Relaxed structures from a DFT study of the Frank partial of interstitial type in GaP (F-43m)

They can include metastable forms and reference structures, such as a clean host or a free molecule. Learned potentials proposed many of the starting structures, and made any amorphous part.

A clean dipole's atoms and cell (156 Ga and 156 P atoms), relaxed in r2SCAN:
312
Lattice="20.0895 -20.5279 -0.102 20.0016 20.5279 -0.2616 0 0 7.7104" pbc="T T T"
P 23.302 -13.058 -0.152
Ga 25.532 -12.357 -0.165
P 25.534 -10.016 -0.166
Ga 27.809 -9.441 -0.193
P 27.806 -7.079 -0.174
Ga 30.101 -6.578 -0.163
Ga 23.354 -5.979 -0.15
P 21.092 2.764 -0.156
P 28.02 2.8 -0.187
Ga 16.437 3.587 -0.15
Ga 23.382 3.551 -0.167
P 23.388 5.938 -0.208
P 16.548 6.002 -0.159
Ga 18.833 6.721 -0.183
Ga 25.63 6.798 -0.248
P 18.898 9.099 -0.204
Ga 14.485 10.218 -0.168
Ga 23.315 -15.4 -0.148
Ga 21.1 -9.094 -0.149
P 21.1 -6.727 -0.144
P 30.115 -4.186 -0.098
P 16.587 -3.636 -0.134
P 23.374 -3.598 -0.134
Ga 25.657 -2.886 -0.125
Ga 18.823 -2.786 -0.135
P 18.789 -0.399 -0.131
Ga 21.063 0.384 -0.117
P 7.564 4.205 -0.077
Ga 12.193 7.343 -0.123
P 12.2 9.727 -0.114
P 5.753 -1.889 -0.039
P 25.619 -0.465 -0.041
P 3.371 1.173 0.029
Ga 7.955 1.904 0.014
Ga 27.9 0.257 0.085
P 10.254 1.774 0.875
Ga 31.642 1.508 1.16
Ga 33.893 -1.099 1.427
P 33.92 1.182 1.394
P 36.032 -1.932 1.496
Ga 38.077 1.981 1.478
P 31.327 3.756 1.547
Ga 33.454 4.814 1.523
P 33.542 -4.764 1.603
Ga 35.837 -4.246 1.569
Ga 28.896 7.224 1.588
P 28.94 9.6 1.596
P 24.524 12.313 1.648
Ga 26.695 13.281 1.621
P 20.11 15.384 1.648
Ga 22.311 16.192 1.632
Ga 20.192 19.357 1.597
P 28.893 -10.312 1.729
P 31.193 -7.502 1.746
Ga 26.832 3.596 1.733
P 19.971 5.926 1.744
P 26.788 6.041 1.678
Ga 22.238 6.709 1.719
P 22.273 9.087 1.694
Ga 17.808 9.938 1.725
Ga 24.499 9.938 1.659
P 17.85 12.295 1.699
Ga 20.085 13.032 1.672
Ga 13.419 13.436 1.743
P 20.241 -19.358 1.782
P 17.889 -16.207 1.77
Ga 20.062 -15.379 1.775
P 13.381 -13.396 1.814
P 26.609 -13.191 1.751
P 20.01 -13.032 1.782
Ga 15.56 -12.439 1.795
Ga 22.219 -12.25 1.776
P 15.548 -10.087 1.804
P 22.205 -9.896 1.777
Ga 11.079 -9.822 1.806
Ga 17.74 -9.157 1.793
Ga 24.449 -9.181 1.766
P 11.133 -7.455 1.794
P 17.737 -6.781 1.796
P 24.454 -6.818 1.774
Ga 13.265 -6.338 1.799
Ga 26.728 -6.179 1.76
Ga 19.968 -5.944 1.788
P 13.27 -3.942 1.77
P 26.749 -3.789 1.792
P 19.97 -3.566 1.794
Ga 15.419 -2.875 1.787
Ga 22.234 -2.791 1.797
P 15.338 -0.444 1.765
P 22.214 -0.408 1.823
Ga 17.607 0.391 1.779
P 17.619 2.786 1.773
P 24.55 2.764 1.766
Ga 19.921 3.547 1.766
P 10.723 3.69 1.769
Ga 13.091 3.868 1.776
Ga 6.497 5.01 1.846
P 13.197 6.319 1.803
Ga 15.481 6.915 1.771
Ga 8.79 7.875 1.812
P 15.538 9.3 1.757
Ga 11.111 10.648 1.825
P 6.715 -4.906 1.9
Ga 29.046 -3.214 1.867
P 2.369 -1.979 1.858
Ga 10.722 -0.251 1.908
Ga 24.487 0.368 1.864
Ga 4.486 1.977 1.929
P 4.287 4.316 1.876
Ga 8.858 -3.883 1.959
Ga 6.624 -1.035 1.983
P 6.713 1.249 1.967
P 28.951 -0.781 2.076
P 8.822 -1.606 2.646
Ga 30.982 0.008 3.033
P 32.668 -1.62 3.347
Ga 34.912 1.946 3.336
Ga 37.094 -1.156 3.419
P 37.079 1.168 3.402
P 34.641 4.233 3.44
Ga 32.444 -3.911 3.531
Ga 30.064 4.196 3.499
P 30.048 6.587 3.506
Ga 32.189 7.722 3.48
Ga 27.794 10.25 3.535
P 19.174 18.553 3.546
P 23.385 5.935 3.647
Ga 25.628 6.792 3.607
P 25.642 9.193 3.584
Ga 21.144 9.862 3.622
P 21.175 12.227 3.6
Ga 23.385 13.047 3.575
Ga 16.778 13.135 3.629
P 23.377 15.397 3.565
P 16.82 15.466 3.598
Ga 19.049 16.202 3.58
Ga 21.282 -18.527 3.7
P 21.131 -16.177 3.702
Ga 16.804 -15.439 3.702
Ga 23.323 -15.402 3.704
P 16.719 -13.113 3.719
P 23.303 -13.06 3.701
Ga 25.535 -12.369 3.685
Ga 18.908 -12.256 3.713
P 25.535 -10.024 3.687
P 18.88 -9.901 3.717
Ga 14.385 -9.408 3.73
Ga 27.808 -9.438 3.662
Ga 21.102 -9.094 3.707
P 27.805 -7.077 3.681
P 14.407 -7.031 3.729
P 21.102 -6.727 3.712
Ga 30.099 -6.578 3.692
Ga 16.585 -6.033 3.723
Ga 23.356 -5.978 3.706
P 16.571 -3.633 3.721
P 23.377 -3.598 3.722
Ga 12.163 -3.258 3.718
Ga 25.659 -2.886 3.73
Ga 18.811 -2.784 3.72
P 12.123 -0.815 3.708
P 18.762 -0.397 3.725
Ga 14.224 0.353 3.712
Ga 21.047 0.382 3.738
P 14.156 2.844 3.695
P 21.085 2.762 3.699
P 28.021 2.803 3.668
Ga 23.378 3.548 3.688
Ga 16.463 3.6 3.702
Ga 9.763 4.692 3.715
P 16.556 6.009 3.697
Ga 18.837 6.724 3.673
P 9.867 7.01 3.728
Ga 12.18 7.333 3.735
P 18.897 9.099 3.651
P 12.193 9.72 3.744
Ga 14.481 10.213 3.688
P 14.501 12.565 3.667
P 12.214 -10.439 3.753
P 7.847 -7.92 3.797
Ga 10.021 -6.915 3.765
P 10.122 -4.589 3.767
Ga 5.532 -4.235 3.805
P 30.113 -4.186 3.757
P 5.47 -1.902 3.802
Ga 3.309 -1.132 3.817
P 25.623 -0.465 3.815
P 3.369 1.197 3.833
P 7.504 4.234 3.8
Ga 27.903 0.258 3.942
Ga 7.699 1.934 4.002
P 8.814 -1.598 4.897
Ga 31.636 1.507 5.011
P 33.912 1.181 5.249
P 36.03 -1.933 5.339
Ga 33.891 -1.1 5.275
Ga 38.097 1.979 5.334
Ga 35.835 -4.246 5.421
P 9.64 1.774 5.422
P 31.326 3.756 5.4
Ga 33.453 4.815 5.369
Ga 28.896 7.224 5.449
P 33.541 -4.763 5.457
Ga 10.762 -0.27 5.541
P 26.788 6.04 5.534
P 22.273 9.087 5.548
P 28.94 9.599 5.46
Ga 24.499 9.939 5.514
P 24.524 12.314 5.497
Ga 20.085 13.031 5.531
Ga 26.693 13.286 5.458
P 20.113 15.383 5.512
Ga 22.314 16.194 5.502
Ga 20.197 19.361 5.493
P 20.271 -19.352 5.634
P 17.892 -16.209 5.627
Ga 20.066 -15.382 5.634
P 26.602 -13.182 5.618
P 20.012 -13.034 5.639
Ga 15.558 -12.438 5.648
Ga 22.221 -12.252 5.631
P 28.892 -10.31 5.58
P 22.206 -9.897 5.632
Ga 17.739 -9.157 5.644
Ga 24.45 -9.183 5.618
P 31.193 -7.5 5.601
P 17.737 -6.781 5.646
P 24.455 -6.82 5.629
Ga 26.728 -6.18 5.617
Ga 19.968 -5.944 5.64
Ga 8.853 -3.88 5.58
P 26.749 -3.79 5.649
P 19.969 -3.566 5.645
Ga 6.607 -1.052 5.635
P 17.617 2.787 5.636
P 24.55 2.764 5.62
Ga 19.919 3.547 5.626
Ga 26.832 3.596 5.588
P 10.727 3.657 5.607
Ga 13.105 3.827 5.624
P 19.972 5.926 5.601
Ga 22.238 6.71 5.575
Ga 15.47 6.904 5.626
P 15.533 9.292 5.612
Ga 17.805 9.934 5.58
P 17.849 12.293 5.556
Ga 13.419 13.437 5.597
P 13.38 -13.395 5.657
P 15.547 -10.085 5.653
Ga 11.079 -9.823 5.709
P 11.134 -7.457 5.729
Ga 13.267 -6.344 5.664
P 6.709 -4.898 5.708
P 13.278 -3.951 5.66
Ga 29.046 -3.214 5.723
Ga 15.421 -2.873 5.656
Ga 22.234 -2.791 5.651
P 15.334 -0.442 5.669
P 22.213 -0.408 5.673
Ga 17.605 0.391 5.662
Ga 24.486 0.368 5.716
P 4.275 4.315 5.74
Ga 6.484 5.024 5.734
P 13.183 6.295 5.655
Ga 8.787 7.877 5.659
Ga 11.11 10.65 5.679
P 2.374 -1.975 5.778
Ga 4.362 1.972 5.804
P 28.955 -0.781 5.933
P 6.537 1.213 5.897
Ga 30.987 0.008 6.891
P 32.677 -1.621 7.204
P 37.073 1.172 7.25
Ga 34.907 1.954 7.185
Ga 37.06 -1.151 7.273
P 34.634 4.242 7.294
Ga 32.2 7.69 7.335
Ga 32.446 -3.91 7.387
Ga 30.064 4.189 7.355
P 30.051 6.577 7.361
P 25.644 9.202 7.439
Ga 27.794 10.273 7.389
Ga 23.403 13.062 7.43
P 23.427 15.42 7.421
Ga 19.035 16.199 7.433
P 19.128 18.55 7.398
Ga 21.148 9.866 7.477
P 21.187 12.234 7.456
P 14.5 12.568 7.521
Ga 16.776 13.135 7.483
P 16.812 15.464 7.452
Ga 21.281 -18.545 7.583
P 21.132 -16.189 7.562
Ga 16.801 -15.438 7.555
P 16.717 -13.112 7.573
Ga 18.906 -12.253 7.567
P 12.244 -10.483 7.608
P 18.877 -9.898 7.571
Ga 14.396 -9.414 7.587
P 14.42 -7.035 7.586
Ga 9.947 -6.731 7.62
Ga 16.595 -6.036 7.578
P 9.939 -4.316 7.618
Ga 12.091 -3.241 7.561
P 11.875 -0.877 7.569
Ga 14.069 0.315 7.574
P 14.115 2.826 7.566
Ga 9.813 4.745 7.557
P 9.878 7.048 7.58
P 7.835 -7.882 7.651
Ga 5.611 -4.222 7.669
Ga 3.498 -1.158 7.676
